Relaxed point defects in ZrS2Se2Hf (P3m1)

Each is one defect in a periodic cell, named by the atoms that it adds and removes. Nearby atoms may have rearranged, and its site needn't be the most stable one. Unless it was free, the lattice is the bulk crystal's, which may come from another functional.

One interstitial Hf atom (Hf10S18Se18Zr9, charge +4), loosely relaxed in r2SCAN+rVV10:
55
Lattice="11.1316 0 0 5.5658 9.6402 0 0 0 12.0781" pbc="T T T"
Zr 11.13 6.431 0.02
Zr 5.564 3.217 0.162
S 11.125 2.002 1.35
S 7.299 8.633 1.343
S 3.67 2.113 1.444
S 9.244 5.337 1.4
S 13.002 5.346 1.405
S 11.132 8.589 1.396
S 14.94 8.628 1.359
S 7.456 2.108 1.45
S 5.56 5.397 1.453
Hf 16.689 9.634 2.873
Se 11.13 4.266 4.432
Se 9.256 7.506 4.433
Se 13.004 7.504 4.419
Se 1.831 1.048 4.466
Se 5.568 1.057 4.462
Se 9.3 1.058 4.472
Se 3.7 4.289 4.456
Se 7.435 4.287 4.452
Se 5.572 7.519 4.465
Hf 5.577 3.224 6.05
Hf 11.139 6.435 5.957
Hf 9.284 3.286 6.072
Hf 12.994 3.278 6.066
Hf 7.491 6.394 6.074
Hf 14.777 6.394 6.073
Hf 9.34 9.613 6.082
Hf 12.922 9.598 6.077
Hf 16.693 9.638 6.301
S 3.685 2.129 7.387
S 7.446 2.117 7.382
S 11.134 2.177 7.447
S 5.559 5.388 7.382
S 9.311 5.37 7.434
S 12.956 5.367 7.427
S 7.452 8.547 7.45
S 11.132 8.532 7.441
S 14.811 8.546 7.452
Se 1.94 1.121 10.343
Se 9.18 1.112 10.342
Se 5.55 7.392 10.348
Se 5.559 1.13 10.461
Se 3.76 4.249 10.476
Se 7.371 4.255 10.473
Se 11.125 4.254 10.486
Se 9.251 7.502 10.48
Se 12.998 7.497 10.483
Zr 0.014 0.011 11.602
Zr 3.779 0.034 12.037
Zr 7.376 0.038 12.04
Zr 9.214 3.244 12.053
Zr 1.912 3.261 12.05
Zr 3.717 6.379 12.055
Zr 7.415 6.369 12.053

One interstitial Hf atom (Hf10S18Se18Zr9, charge +3, atomic moments summing to 0.6 μB), loosely relaxed in r2SCAN+rVV10:
55
Lattice="11.1316 0 0 5.5658 9.6402 0 0 0 12.0781" pbc="T T T"
Zr 11.139 6.435 0.03
Zr 5.559 3.219 0.14
S 3.672 2.117 1.436
S 7.454 2.114 1.432
S 11.133 2.061 1.386
S 9.244 5.336 1.394
S 12.997 5.339 1.404
S 5.563 5.4 1.439
S 7.354 8.612 1.383
S 11.124 8.583 1.401
S 14.899 8.604 1.394
Hf 16.69 9.633 2.836
Se 5.564 1.052 4.449
Se 11.13 4.259 4.426
Se 9.262 7.509 4.434
Se 12.997 7.505 4.436
Se 1.846 1.064 4.462
Se 9.283 1.068 4.466
Se 3.698 4.288 4.451
Se 7.434 4.288 4.455
Se 5.567 7.497 4.462
Hf 5.571 3.215 6.035
Hf 11.133 6.42 5.963
Hf 9.285 3.279 6.075
Hf 12.992 3.272 6.067
Hf 7.486 6.401 6.075
Hf 14.786 6.394 6.077
Hf 9.33 9.621 6.076
Hf 12.929 9.614 6.076
Hf 16.693 9.637 6.246
S 3.688 2.133 7.387
S 7.441 2.131 7.385
S 11.133 2.166 7.44
S 5.565 5.372 7.378
S 9.302 5.368 7.439
S 12.957 5.368 7.429
S 11.131 8.529 7.424
S 14.815 8.55 7.443
S 7.446 8.552 7.442
Se 1.918 1.109 10.35
Se 9.201 1.103 10.361
Se 5.555 7.417 10.365
Se 5.567 1.126 10.465
Se 3.755 4.261 10.466
Se 7.377 4.259 10.468
Se 11.131 4.271 10.471
Se 9.264 7.501 10.467
Se 12.987 7.49 10.467
Zr 0.009 0.006 11.739
Zr 3.763 0.029 12.035
Zr 7.384 0.021 12.046
Zr 1.905 3.246 12.036
Zr 9.235 3.24 12.04
Zr 7.423 6.384 12.041
Zr 3.706 6.389 12.056

One interstitial Zr atom (Hf9S18Se18Zr10, charge +4), loosely relaxed in r2SCAN+rVV10:
55
Lattice="11.1316 0 0 5.5658 9.6402 0 0 0 12.0781" pbc="T T T"
Zr 11.129 6.43 0.008
Zr 5.564 3.216 0.15
S 11.123 2.015 1.327
S 7.31 8.626 1.318
S 14.927 8.622 1.336
S 3.668 2.113 1.429
S 7.457 2.108 1.436
S 9.243 5.337 1.388
S 13.002 5.346 1.394
S 5.559 5.397 1.439
S 11.132 8.588 1.383
Zr 16.689 9.634 2.877
Se 11.131 4.264 4.447
Se 9.254 7.508 4.449
Se 13.006 7.506 4.435
Se 1.843 1.052 4.485
Se 5.568 1.056 4.476
Se 9.29 1.065 4.491
Se 3.701 4.289 4.468
Se 7.435 4.288 4.464
Se 5.574 7.507 4.485
Hf 11.139 6.436 5.966
Hf 5.577 3.223 6.062
Hf 9.281 3.288 6.089
Hf 12.998 3.28 6.082
Hf 7.493 6.39 6.092
Hf 14.777 6.391 6.091
Hf 9.343 9.615 6.101
Hf 12.92 9.6 6.095
Hf 16.694 9.639 6.311
S 3.688 2.131 7.405
S 7.444 2.119 7.399
S 5.56 5.384 7.398
S 12.954 5.368 7.441
S 11.135 2.177 7.458
S 9.315 5.371 7.451
S 7.451 8.547 7.46
S 11.134 8.53 7.457
S 14.813 8.546 7.464
Se 1.937 1.122 10.332
Se 9.181 1.112 10.331
Se 5.55 7.393 10.338
Se 5.558 1.133 10.443
Se 3.761 4.247 10.46
Se 7.367 4.252 10.455
Se 11.124 4.257 10.469
Se 9.253 7.5 10.465
Se 12.995 7.495 10.469
Zr 0.014 0.011 11.594
Zr 3.782 0.034 12.019
Zr 7.373 0.038 12.022
Zr 9.213 3.248 12.036
Zr 1.911 3.266 12.034
Zr 3.714 6.376 12.039
Zr 7.417 6.365 12.036

One interstitial Zr atom (Hf9S18Se18Zr10, charge +3, atomic moments summing to 0.6 μB), loosely relaxed in r2SCAN+rVV10:
55
Lattice="11.1316 0 0 5.5658 9.6402 0 0 0 12.0781" pbc="T T T"
Zr 11.137 6.437 0.022
Zr 5.556 3.22 0.131
S 3.67 2.113 1.421
S 7.452 2.113 1.414
S 11.134 2.084 1.36
S 9.244 5.337 1.382
S 12.997 5.339 1.391
S 5.563 5.4 1.424
S 7.373 8.6 1.358
S 11.123 8.588 1.389
S 14.876 8.59 1.37
Zr 16.691 9.635 2.842
Se 11.131 4.257 4.439
Se 9.262 7.51 4.449
Se 1.864 1.074 4.482
Se 5.565 1.051 4.462
Se 9.267 1.078 4.487
Se 3.698 4.287 4.463
Se 7.436 4.289 4.467
Se 5.568 7.479 4.481
Se 13 7.507 4.451
Hf 5.572 3.215 6.044
Hf 11.134 6.419 5.971
Hf 9.284 3.28 6.091
Hf 12.994 3.273 6.084
Hf 7.485 6.4 6.092
Hf 14.789 6.393 6.094
Hf 9.332 9.623 6.094
Hf 12.93 9.617 6.094
Hf 16.694 9.638 6.244
S 3.692 2.137 7.404
S 7.438 2.134 7.403
S 5.566 5.368 7.395
S 12.957 5.369 7.443
S 11.132 8.527 7.437
S 11.133 2.163 7.45
S 9.304 5.369 7.453
S 7.443 8.554 7.452
S 14.82 8.552 7.453
Se 1.91 1.104 10.346
Se 9.204 1.098 10.353
Se 5.552 7.419 10.355
Se 5.566 1.126 10.45
Se 3.755 4.26 10.45
Se 7.372 4.258 10.454
Se 11.132 4.276 10.458
Se 9.268 7.497 10.45
Se 12.983 7.486 10.452
Zr 0.007 0.003 11.747
Zr 3.763 0.025 12.015
Zr 7.383 0.019 12.027
Zr 1.905 3.248 12.02
Zr 9.235 3.242 12.023
Zr 3.705 6.388 12.038
Zr 7.424 6.385 12.025

S in place of one Hf atom (Hf8S19Se18Zr9, charge -2), loosely relaxed in r2SCAN+rVV10:
54
Lattice="11.1316 0 0 5.5658 9.6402 0 0 0 12.0781" pbc="T T T"
Zr 3.72 0.007 0.009
Zr 7.421 0.01 0.021
Zr 1.86 3.222 0.027
Zr 5.568 3.211 0.029
Zr 9.276 3.221 0.017
Zr 3.714 6.423 0.023
Zr 7.434 6.429 0.013
Zr 11.136 6.427 0.032
Zr 0.005 0.004 0.05
S 3.711 2.128 1.416
S 7.424 2.141 1.421
S 11.131 2.143 1.428
S 5.573 5.345 1.412
S 9.274 5.343 1.43
S 12.984 5.349 1.436
S 7.44 8.554 1.418
S 11.132 8.56 1.425
S 14.829 8.557 1.427
Se 8.852 1.228 4.315
Se 2.148 1.037 4.366
Se 5.652 7.401 4.353
Se 5.49 1.086 4.532
Se 3.695 4.337 4.51
Se 11.133 4.261 4.463
Se 7.397 4.391 4.536
Se 9.297 7.497 4.541
Se 12.972 7.497 4.492
S 0.066 0.007 4.613
Hf 5.541 3.249 6.042
Hf 7.464 0.008 6.123
Hf 9.302 3.151 6.086
Hf 12.92 3.168 6.113
Hf 11.141 6.42 6.08
Hf 7.476 6.502 6.237
Hf 14.825 6.532 6.158
Hf 9.278 9.601 6.249
S 11.123 2.153 7.356
S 12.992 5.336 7.439
S 14.806 8.577 7.412
S 3.704 2.18 7.49
S 7.391 2.174 7.472
S 9.306 5.324 7.469
S 5.545 5.379 7.471
S 11.166 8.52 7.493
S 7.467 8.566 7.481
Se 1.847 1.066 10.481
Se 5.566 1.068 10.46
Se 9.284 1.06 10.479
Se 3.714 4.277 10.469
Se 7.414 4.276 10.467
Se 11.137 4.277 10.471
Se 5.561 7.498 10.486
Se 9.28 7.488 10.468
Se 12.988 7.49 10.48

Hf in place of one S atom (Hf10S17Se18Zr9, charge +4), relaxed in r2SCAN+rVV10:
54
Lattice="11.1316 0 0 5.5658 9.6402 0 0 0 12.0781" pbc="T T T"
Zr 1.907 3.249 0.067
Zr 9.2 3.244 0.072
Zr 5.549 9.574 0.062
S 3.686 2.088 1.35
S 11.12 2.138 1.332
S 7.436 8.594 1.336
S 14.799 8.594 1.342
S 7.417 2.091 1.351
S 5.55 5.353 1.366
S 9.307 5.362 1.351
S 12.927 5.366 1.352
S 11.113 8.565 1.368
Se 1.867 1.083 4.398
Se 5.58 1.104 4.447
Se 9.286 1.066 4.383
Se 3.793 4.323 4.433
Se 7.366 4.312 4.426
Se 11.156 4.273 4.396
Se 5.569 7.426 4.431
Se 9.259 7.482 4.453
Se 13.031 7.482 4.455
Hf 9.23 3.26 5.841
Hf 5.589 9.571 5.847
Hf 1.963 3.271 5.862
Hf 3.747 0.008 6.013
Hf 7.435 0.007 6.016
Hf 11.157 6.448 6.01
Hf 5.6 3.213 6.1
Hf 3.733 6.449 6.113
Hf 7.458 6.444 6.13
S 3.656 2.146 7.397
S 7.527 2.147 7.398
S 9.319 5.266 7.38
S 12.967 5.292 7.395
S 7.377 8.637 7.382
S 11.146 8.568 7.394
S 14.905 8.649 7.398
S 5.586 5.357 7.462
Hf 11.091 2.132 8.963
Se 1.833 1.083 10.303
Se 9.251 1.069 10.313
Se 11.124 4.268 10.319
Se 5.551 1.071 10.386
Se 3.676 4.261 10.422
Se 7.422 4.26 10.424
Se 5.55 7.507 10.428
Se 9.263 7.49 10.379
Se 12.97 7.487 10.384
Zr 5.551 3.231 12.042
Zr 3.709 6.413 12.033
Zr 7.398 6.411 12.026
Zr 11.117 6.494 12.014
Zr 9.323 9.603 12.007
Zr 12.904 9.597 12.026

Hf in place of one S atom (Hf10S17Se18Zr9, charge +6), relaxed in r2SCAN+rVV10:
54
Lattice="11.1316 0 0 5.5658 9.6402 0 0 0 12.0781" pbc="T T T"
Zr 11.141 6.502 0.026
Zr 12.916 9.59 0.04
Zr 9.362 9.591 0.059
Zr 9.21 3.247 0.151
Zr 1.952 3.257 0.175
Zr 5.571 9.547 0.156
S 3.729 2.096 1.438
S 7.435 2.094 1.418
S 11.141 2.132 1.384
S 5.574 5.351 1.383
S 9.316 5.36 1.413
S 12.963 5.375 1.426
S 7.451 8.568 1.416
S 14.821 8.573 1.409
S 11.153 8.554 1.482
Se 1.819 1.099 4.4
Se 9.275 1.091 4.385
Se 11.119 4.26 4.403
Se 3.855 4.387 4.357
Se 7.25 4.403 4.368
Se 5.568 7.312 4.368
Se 5.549 1.133 4.466
Se 9.224 7.483 4.477
Se 13.016 7.477 4.467
Hf 2.058 3.35 5.714
Hf 9.056 3.345 5.707
Hf 5.552 9.413 5.693
Hf 3.718 0.006 6.002
Hf 7.402 0.006 5.993
Hf 11.125 6.455 6.009
Hf 5.558 3.209 6.152
Hf 7.431 6.454 6.193
Hf 14.819 6.452 6.156
S 3.569 2.193 7.368
S 7.544 2.186 7.359
S 9.295 5.226 7.363
S 12.953 5.238 7.367
S 11.122 8.58 7.384
S 7.296 8.688 7.36
S 14.932 8.682 7.356
S 5.55 5.362 7.49
Hf 11.166 2.11 9.24
Se 1.911 1.056 10.395
Se 9.264 1.057 10.354
Se 11.158 4.281 10.384
Se 12.971 7.495 10.445
Se 5.567 1.038 10.459
Se 3.678 4.24 10.472
Se 7.46 4.246 10.466
Se 5.572 7.527 10.469
Se 9.311 7.506 10.45
Zr 7.426 6.408 12.046
Zr 5.578 3.226 12.07
Zr 3.731 6.408 12.056

Hf in place of one S atom (Hf10S17Se18Zr9, charge +5, atomic moments summing to 0.5 μB), relaxed in r2SCAN+rVV10:
54
Lattice="11.1316 0 0 5.5658 9.6402 0 0 0 12.0781" pbc="T T T"
Zr 9.19 3.246 0.106
Zr 1.912 3.252 0.106
Zr 5.546 9.562 0.097
S 11.116 2.135 1.349
S 3.691 2.091 1.375
S 7.409 2.092 1.374
S 5.548 5.352 1.361
S 9.297 5.365 1.371
S 12.93 5.369 1.373
S 7.431 8.583 1.36
S 11.111 8.562 1.412
S 14.795 8.584 1.364
Se 1.858 1.093 4.395
Se 5.582 1.113 4.436
Se 9.302 1.077 4.373
Se 11.159 4.261 4.396
Se 3.838 4.353 4.38
Se 7.325 4.355 4.373
Se 5.583 7.369 4.38
Se 9.264 7.484 4.447
Se 13.038 7.479 4.443
Hf 2.043 3.315 5.78
Hf 9.143 3.309 5.751
Hf 5.588 9.472 5.755
Hf 3.751 0.005 5.993
Hf 7.433 0.004 5.984
Hf 11.159 6.453 5.996
Hf 5.596 3.204 6.112
Hf 7.465 6.449 6.14
Hf 14.854 6.451 6.123
S 3.644 2.169 7.37
S 7.551 2.165 7.363
S 9.319 5.248 7.354
S 12.982 5.271 7.37
S 7.359 8.649 7.356
S 11.153 8.574 7.378
S 14.933 8.662 7.364
S 5.585 5.356 7.453
Hf 11.094 2.127 9.104
Se 1.851 1.071 10.327
Se 9.231 1.058 10.333
Se 11.123 4.283 10.345
Se 5.545 1.057 10.406
Se 3.663 4.251 10.435
Se 7.428 4.254 10.433
Se 5.547 7.517 10.435
Se 9.271 7.497 10.398
Se 12.957 7.492 10.402
Zr 5.551 3.229 12.042
Zr 3.707 6.411 12.031
Zr 7.396 6.41 12.023
Zr 11.114 6.501 12.044
Zr 9.327 9.597 12.048
Zr 12.892 9.592 12.062

Hf in place of one Se atom (Hf10S18Se17Zr9, charge +4), loosely relaxed in r2SCAN+rVV10:
54
Lattice="11.1316 0 0 5.5658 9.6402 0 0 0 12.0781" pbc="T T T"
Zr 5.62 3.243 0.124
Zr 9.228 3.24 0.121
Zr 7.419 6.375 0.121
Zr 11.142 6.43 0.093
Zr 14.826 6.436 0.084
Zr 12.984 9.623 0.071
S 12.979 5.298 1.42
S 11.081 8.586 1.417
S 14.874 8.59 1.414
S 7.419 2.123 1.502
S 11.217 2.058 1.547
S 9.259 5.345 1.508
S 5.557 5.354 1.506
S 7.399 8.677 1.539
S 3.589 2.062 1.568
Hf 1.828 1.046 2.914
Se 5.497 1.087 4.421
Se 9.368 1.093 4.416
Se 3.684 4.216 4.427
Se 11.191 4.217 4.442
Se 13.001 7.507 4.39
Se 5.629 7.569 4.423
Se 9.245 7.582 4.445
Se 7.436 4.292 4.457
Hf 11.138 6.431 5.943
Hf 7.43 0.011 5.973
Hf 5.59 3.227 6.048
Hf 3.721 6.431 5.966
Hf 9.278 3.224 6.053
Hf 7.43 6.42 6.052
Hf 16.631 9.603 6.146
Hf 13.001 3.313 6.163
Hf 9.371 9.606 6.161
S 3.704 2.139 7.412
S 7.432 2.118 7.397
S 11.17 2.131 7.404
S 5.548 5.377 7.393
S 9.318 5.38 7.389
S 13.01 5.426 7.416
S 7.432 8.611 7.397
S 11.205 8.557 7.414
S 14.81 8.554 7.401
Se 1.844 1.061 10.432
Se 5.571 1.137 10.507
Se 9.24 1.132 10.501
Se 3.771 4.251 10.519
Se 11.051 4.251 10.512
Se 5.599 7.429 10.502
Se 9.216 7.437 10.511
Se 12.974 7.481 10.521
Se 7.411 4.277 10.579
Zr 12.983 3.272 11.947
Zr 9.333 9.607 11.939
Zr 16.635 9.602 11.927

Hf in place of one Se atom (Hf10S18Se17Zr9, charge +6), loosely relaxed in r2SCAN+rVV10:
54
Lattice="11.1316 0 0 5.5658 9.6402 0 0 0 12.0781" pbc="T T T"
Zr 5.649 3.269 0.028
Zr 9.217 3.255 0.021
Zr 7.432 0.002 0.057
Zr 7.417 6.378 0.051
Zr 11.149 6.451 0.083
Zr 14.834 6.459 0.078
S 12.986 5.268 1.376
S 11.054 8.627 1.372
S 14.912 8.629 1.385
S 3.62 2.095 1.474
S 11.199 2.085 1.458
S 7.425 2.161 1.458
S 9.241 5.338 1.451
S 5.578 5.353 1.467
S 7.398 8.704 1.462
Hf 1.842 1.104 2.637
Se 12.984 7.484 4.318
Se 5.403 1.036 4.486
Se 9.44 1.035 4.463
Se 3.606 4.137 4.492
Se 11.249 4.131 4.487
Se 7.423 4.269 4.472
Se 5.623 7.635 4.468
Se 9.219 7.649 4.485
Hf 3.721 6.418 5.888
Hf 11.129 6.412 5.864
Hf 12.996 9.637 5.891
Hf 5.595 3.219 6.088
Hf 9.269 3.214 6.078
Hf 7.427 6.403 6.072
Hf 9.489 9.514 6.349
Hf 16.489 9.51 6.329
Hf 12.993 3.441 6.361
S 3.68 2.11 7.44
S 7.43 2.06 7.374
S 11.175 2.1 7.428
S 5.51 5.383 7.373
S 9.329 5.372 7.368
S 7.419 8.61 7.421
S 12.985 5.549 7.459
S 11.306 8.454 7.458
S 14.688 8.467 7.466
Se 1.839 1.071 10.352
Se 5.606 1.145 10.434
Se 9.215 1.134 10.416
Se 3.786 4.301 10.446
Se 11.046 4.299 10.439
Se 5.583 7.423 10.434
Se 9.235 7.427 10.449
Se 7.42 4.305 10.476
Se 12.98 7.496 10.514
Zr 12.99 3.312 11.815
Zr 9.356 9.612 11.816
Zr 16.612 9.604 11.809

Hf in place of one Se atom (Hf10S18Se17Zr9, charge +5, atomic moments summing to 0.5 μB), loosely relaxed in r2SCAN+rVV10:
54
Lattice="11.1316 0 0 5.5658 9.6402 0 0 0 12.0781" pbc="T T T"
Zr 5.626 3.246 0.09
Zr 9.214 3.244 0.083
Zr 7.419 6.359 0.092
Zr 11.157 6.444 0.099
Zr 14.801 6.438 0.093
Zr 12.978 9.601 0.08
S 12.969 5.269 1.427
S 11.053 8.596 1.424
S 14.894 8.599 1.411
S 3.596 2.064 1.546
S 7.415 2.121 1.485
S 11.197 2.064 1.511
S 9.263 5.341 1.488
S 5.553 5.351 1.488
S 7.392 8.664 1.501
Hf 1.816 1.045 2.789
Se 13.004 7.51 4.372
Se 5.47 1.069 4.469
Se 9.402 1.068 4.456
Se 3.656 4.199 4.472
Se 11.225 4.201 4.474
Se 7.435 4.291 4.473
Se 5.625 7.611 4.457
Se 9.253 7.622 4.473
Hf 3.731 6.434 5.942
Hf 11.142 6.433 5.918
Hf 7.438 0.017 5.951
Hf 5.599 3.234 6.082
Hf 9.281 3.233 6.076
Hf 7.438 6.422 6.071
Hf 16.573 9.572 6.246
Hf 13.005 3.39 6.265
Hf 9.441 9.572 6.263
S 3.698 2.137 7.435
S 7.441 2.106 7.4
S 11.181 2.131 7.424
S 5.544 5.391 7.396
S 9.33 5.387 7.39
S 14.776 8.53 7.446
S 7.436 8.62 7.418
S 13.006 5.478 7.451
S 11.245 8.525 7.452
Se 1.845 1.062 10.402
Se 5.587 1.13 10.484
Se 9.212 1.119 10.477
Se 3.774 4.266 10.492
Se 7.404 4.275 10.531
Se 11.05 4.274 10.492
Se 5.577 7.411 10.487
Se 9.229 7.423 10.489
Se 12.972 7.481 10.504
Zr 12.984 3.287 11.898
Zr 9.342 9.597 11.891
Zr 16.621 9.596 11.871

Zr in place of one S atom (Hf9S17Se18Zr10, charge +2), loosely relaxed in r2SCAN+rVV10:
54
Lattice="11.1316 0 0 5.5658 9.6402 0 0 0 12.0781" pbc="T T T"
Zr 7.424 0.002 0.014
Zr 11.163 6.441 0.012
Zr 9.321 9.638 0.009
Zr 5.594 3.204 0.098
Zr 14.856 6.454 0.141
Zr 7.451 6.444 0.158
S 3.65 2.123 1.412
S 7.53 2.125 1.418
S 9.322 5.242 1.408
S 12.954 5.261 1.429
S 11.141 8.552 1.424
S 7.366 8.656 1.397
S 14.915 8.676 1.415
S 5.578 5.336 1.51
Zr 11.078 2.032 3.028
Se 1.944 1.08 4.342
Se 5.554 1.071 4.421
Se 9.137 1.065 4.379
Se 3.68 4.295 4.436
Se 7.423 4.294 4.445
Se 11.131 4.258 4.353
Se 5.545 7.482 4.38
Se 9.273 7.491 4.412
Se 12.97 7.489 4.418
Hf 11.117 0.01 5.933
Hf 5.548 3.229 5.979
Hf 7.385 6.484 6.037
Hf 14.864 6.48 6.041
Hf 11.127 6.553 6.044
Hf 9.283 9.631 6.005
Hf 12.943 9.619 6.04
Hf 1.924 3.256 6.107
Hf 9.188 3.252 6.109
S 11.119 2.121 7.311
S 3.698 2.113 7.396
S 7.406 2.118 7.397
S 5.553 5.344 7.393
S 9.292 5.366 7.368
S 12.939 5.363 7.379
S 7.39 8.578 7.375
S 14.848 8.571 7.395
S 11.108 8.564 7.452
Se 1.892 1.075 10.405
Se 9.255 1.051 10.4
Se 11.153 4.27 10.417
Se 5.576 1.099 10.477
Se 3.796 4.325 10.479
Se 7.353 4.309 10.467
Se 5.555 7.395 10.5
Se 9.251 7.458 10.506
Se 13.034 7.463 10.498
Zr 1.962 3.264 11.922
Zr 9.227 3.26 11.9
Zr 5.595 9.601 11.876

Zr in place of one S atom (Hf9S17Se18Zr10, charge +4), loosely relaxed in r2SCAN+rVV10:
54
Lattice="11.1316 0 0 5.5658 9.6402 0 0 0 12.0781" pbc="T T T"
Zr 5.611 3.194 0.106
Zr 7.469 6.45 0.145
Zr 3.734 6.465 0.133
S 3.632 2.141 1.384
S 7.595 2.144 1.387
S 9.343 5.21 1.362
S 12.962 5.249 1.386
S 11.154 8.566 1.367
S 7.361 8.669 1.369
S 14.939 8.697 1.4
S 5.591 5.344 1.484
Zr 11.032 2.137 2.97
Se 1.821 1.087 4.315
Se 11.109 4.295 4.348
Se 5.539 1.066 4.394
Se 9.206 1.057 4.37
Se 3.677 4.275 4.42
Se 7.41 4.275 4.421
Se 5.545 7.505 4.402
Se 9.255 7.497 4.384
Se 12.955 7.494 4.391
Hf 5.549 3.229 5.999
Hf 7.383 6.42 5.987
Hf 14.84 6.429 5.985
Hf 11.107 6.496 5.988
Hf 9.315 9.601 5.982
Hf 12.888 9.592 6.016
Hf 9.191 3.248 6.115
Hf 1.898 3.252 6.093
Hf 5.543 9.563 6.093
S 11.111 2.133 7.327
S 3.673 2.096 7.355
S 7.406 2.096 7.374
S 5.538 5.354 7.371
S 9.285 5.37 7.368
S 12.928 5.369 7.355
S 7.424 8.6 7.357
S 11.09 8.564 7.404
S 14.794 8.598 7.365
Se 9.283 1.047 10.347
Se 1.874 1.075 10.368
Se 7.321 4.332 10.439
Se 11.171 4.271 10.365
Se 5.589 1.106 10.462
Se 3.839 4.348 10.465
Se 5.571 7.368 10.453
Se 9.255 7.463 10.479
Se 13.049 7.463 10.479
Zr 1.99 3.27 11.845
Zr 9.22 3.265 11.795
Zr 5.599 9.548 11.823
Zr 3.752 0.008 12.044
Zr 7.453 0.007 12.051
Zr 11.167 6.437 12.053

Zr in place of one S atom (Hf9S17Se18Zr10, charge +6), loosely relaxed in r2SCAN+rVV10:
54
Lattice="11.1316 0 0 5.5658 9.6402 0 0 0 12.0781" pbc="T T T"
Zr 11.139 6.504 0.043
Zr 9.36 9.592 0.069
Zr 12.916 9.591 0.054
Zr 9.212 3.249 0.152
Zr 1.951 3.257 0.175
Zr 5.572 9.553 0.152
S 3.731 2.1 1.442
S 7.433 2.1 1.422
S 11.141 2.133 1.387
S 5.575 5.352 1.382
S 9.31 5.361 1.419
S 12.97 5.375 1.431
S 7.447 8.568 1.418
S 14.826 8.573 1.412
S 11.152 8.559 1.497
Se 1.819 1.096 4.396
Se 9.276 1.088 4.38
Se 11.121 4.258 4.398
Se 3.86 4.387 4.352
Se 7.247 4.404 4.363
Se 5.567 7.304 4.363
Se 5.549 1.13 4.463
Se 9.224 7.482 4.474
Se 13.017 7.476 4.465
Hf 2.063 3.349 5.702
Hf 9.053 3.344 5.695
Hf 5.552 9.406 5.683
Hf 3.717 0.005 6
Hf 7.401 0.005 5.99
Hf 11.125 6.453 6.005
Hf 5.559 3.204 6.151
Hf 7.433 6.452 6.191
Hf 14.818 6.45 6.155
S 3.568 2.193 7.365
S 7.547 2.186 7.356
S 9.296 5.22 7.359
S 12.951 5.232 7.362
S 11.122 8.578 7.381
S 7.294 8.686 7.357
S 14.934 8.682 7.352
S 5.55 5.36 7.487
Zr 11.162 2.117 9.212
Se 1.921 1.055 10.404
Se 9.251 1.053 10.367
Se 11.162 4.298 10.401
Se 5.567 1.037 10.466
Se 3.675 4.24 10.471
Se 7.462 4.246 10.467
Se 5.573 7.53 10.469
Se 9.315 7.508 10.458
Se 12.968 7.496 10.455
Zr 7.424 6.41 12.047
Zr 5.576 3.227 12.07
Zr 3.732 6.409 12.055

Zr in place of one S atom (Hf9S17Se18Zr10, charge +3, atomic moments summing to 0.6 μB), loosely relaxed in r2SCAN+rVV10:
54
Lattice="11.1316 0 0 5.5658 9.6402 0 0 0 12.0781" pbc="T T T"
Zr 3.768 0.018 0.004
Zr 7.443 0.012 0.009
Zr 11.174 6.46 0.012
Zr 5.608 3.217 0.121
Zr 3.742 6.469 0.154
Zr 7.468 6.457 0.167
S 3.651 2.143 1.419
S 7.575 2.148 1.41
S 9.342 5.245 1.397
S 12.965 5.272 1.419
S 11.155 8.575 1.423
S 7.373 8.677 1.392
S 14.94 8.705 1.417
S 5.596 5.357 1.52
Zr 11.037 2.059 2.975
Se 1.879 1.066 4.348
Se 9.158 1.04 4.398
Se 5.545 1.064 4.415
Se 3.668 4.27 4.434
Se 7.411 4.267 4.445
Se 11.115 4.256 4.354
Se 5.535 7.489 4.408
Se 9.251 7.48 4.408
Se 12.962 7.482 4.421
Hf 5.536 3.222 5.999
Hf 7.375 6.439 6.025
Hf 14.844 6.436 6.028
Hf 11.109 6.517 6.023
Hf 9.295 9.613 5.998
Hf 12.903 9.602 6.047
Hf 16.668 9.6 6.032
Hf 1.901 3.245 6.108
Hf 9.184 3.24 6.12
S 11.108 2.12 7.336
S 3.675 2.095 7.385
S 7.399 2.105 7.398
S 5.54 5.337 7.397
S 9.282 5.357 7.374
S 12.923 5.354 7.377
S 11.088 8.55 7.439
S 7.4 8.572 7.371
S 14.816 8.564 7.391
Se 1.906 1.087 10.393
Se 9.268 1.061 10.383
Se 11.18 4.294 10.405
Se 5.595 1.123 10.486
Se 3.819 4.344 10.487
Se 7.349 4.324 10.47
Se 5.573 7.4 10.493
Se 9.257 7.476 10.507
Se 13.056 7.473 10.503
Zr 1.981 3.274 11.906
Zr 9.249 3.274 11.861
Zr 5.61 9.605 11.857

Zr in place of one S atom (Hf9S17Se18Zr10, charge +5, atomic moments summing to 0.5 μB), loosely relaxed in r2SCAN+rVV10:
54
Lattice="11.1316 0 0 5.5658 9.6402 0 0 0 12.0781" pbc="T T T"
Zr 5.608 3.185 0.131
Zr 7.483 6.444 0.171
Zr 14.853 6.451 0.155
S 7.619 2.159 1.349
S 9.358 5.187 1.344
S 7.349 8.68 1.348
S 3.617 2.162 1.363
S 12.971 5.22 1.368
S 11.163 8.568 1.369
S 14.969 8.7 1.359
S 5.594 5.343 1.495
Zr 11.048 2.141 3.044
Se 1.836 1.079 4.324
Se 5.532 1.065 4.408
Se 9.195 1.054 4.36
Se 3.651 4.259 4.42
Se 7.42 4.262 4.424
Se 11.104 4.306 4.362
Se 5.535 7.529 4.417
Se 9.252 7.501 4.4
Se 12.947 7.5 4.413
Hf 5.538 3.238 5.996
Hf 3.704 6.415 5.984
Hf 7.373 6.414 5.981
Hf 11.097 6.511 6.022
Hf 9.316 9.598 6.016
Hf 12.867 9.593 6.048
Hf 9.176 3.25 6.144
Hf 1.897 3.257 6.126
Hf 5.533 9.565 6.123
S 11.105 2.138 7.345
S 3.676 2.102 7.372
S 7.391 2.104 7.386
S 5.534 5.355 7.375
S 9.273 5.371 7.378
S 12.924 5.373 7.372
S 7.413 8.589 7.364
S 11.087 8.567 7.448
S 14.785 8.586 7.367
Se 9.289 1.048 10.334
Se 1.888 1.074 10.355
Se 11.177 4.276 10.355
Se 3.869 4.361 10.424
Se 7.307 4.365 10.411
Se 5.593 7.33 10.432
Se 5.593 1.123 10.456
Se 9.257 7.462 10.479
Se 13.068 7.456 10.467
Zr 9.173 3.293 11.73
Zr 2.04 3.296 11.781
Zr 5.604 9.484 11.752
Zr 3.763 0.002 12.033
Zr 11.174 6.447 12.039
Zr 13.012 9.638 12.02
